Relaxed structures: Zr4PtCu

The outermost plane of Zr on both faces of a (100) film of Zr4PtCu was replaced by Ti, Nb or Hf. The film has 18 atoms in its cell. They relaxed, at the in-plane lattice that an earlier step gave it.

A (100) film of Zr4PtCu, about 10 Å thick, relaxed in PBEsol:
18
Lattice="5.1822 0 0 0 6.6372 0 0 0 21.7369" pbc="T T F"
Zr 3.89 1.101 6.777
Zr 1.292 5.536 6.777
Cu 0 3.319 7.537
Pt 2.591 3.319 7.472
Zr 1.302 1.081 8.641
Zr 3.88 5.556 8.641
Zr 3.878 2.264 9.816
Zr 1.304 4.374 9.816
Pt 0 0 10.868
Cu 2.591 0 10.868
Zr 1.304 2.264 11.921
Zr 3.878 4.374 11.921
Zr 3.88 1.081 13.096
Zr 1.302 5.556 13.096
Cu 0 3.319 14.2
Pt 2.591 3.319 14.265
Zr 1.292 1.101 14.96
Zr 3.89 5.536 14.96

A (100) film of Zr4PtCu, about 10 Å thick, with Ti for the outermost Zr, relaxed in PBEsol:
18
Lattice="5.1822 0 0 0 6.6372 0 0 0 21.1827" pbc="T T F"
Ti 3.877 1.151 6.725
Ti 1.305 5.486 6.725
Pt 2.591 3.319 7.183
Cu 0 3.319 7.255
Zr 1.298 1.063 8.355
Zr 3.884 5.574 8.355
Zr 3.876 2.266 9.541
Zr 1.306 4.371 9.541
Pt 0 0 10.591
Cu 2.591 0 10.591
Zr 1.306 2.266 11.642
Zr 3.876 4.371 11.642
Zr 3.884 1.063 12.828
Zr 1.298 5.574 12.828
Cu 0 3.319 13.928
Pt 2.591 3.319 14
Ti 1.305 1.151 14.457
Ti 3.877 5.486 14.457

A (100) film of Zr4PtCu, about 10 Å thick, with Nb for the outermost Zr, relaxed in PBEsol:
18
Lattice="5.1822 0 0 0 6.6372 0 0 0 21.1827" pbc="T T F"
Nb 3.779 1.017 6.756
Nb 1.404 5.62 6.756
Pt 2.591 3.319 7.149
Cu 0 3.319 7.193
Zr 1.263 1.106 8.35
Zr 3.919 5.531 8.35
Zr 3.873 2.255 9.519
Zr 1.309 4.382 9.519
Pt 0 0 10.591
Cu 2.591 0 10.591
Zr 1.309 2.255 11.664
Zr 3.873 4.382 11.664
Zr 3.919 1.106 12.833
Zr 1.263 5.531 12.833
Cu 0 3.319 13.989
Pt 2.591 3.319 14.034
Nb 1.404 1.017 14.427
Nb 3.779 5.62 14.427

A (100) film of Zr4PtCu, about 10 Å thick, with Hf for the outermost Zr, relaxed in PBEsol:
18
Lattice="5.1822 0 0 0 6.6372 0 0 0 21.1827" pbc="T T F"
Hf 3.895 1.112 6.561
Hf 1.288 5.525 6.561
Pt 2.591 3.319 7.144
Cu 0 3.319 7.252
Zr 1.302 1.097 8.376
Zr 3.88 5.541 8.376
Zr 3.878 2.267 9.546
Zr 1.305 4.37 9.546
Pt 0 0 10.591
Cu 2.591 0 10.591
Zr 1.305 2.267 11.636
Zr 3.878 4.37 11.636
Zr 3.88 1.097 12.807
Zr 1.302 5.541 12.807
Cu 0 3.319 13.931
Pt 2.591 3.319 14.038
Hf 1.288 1.112 14.622
Hf 3.895 5.525 14.622
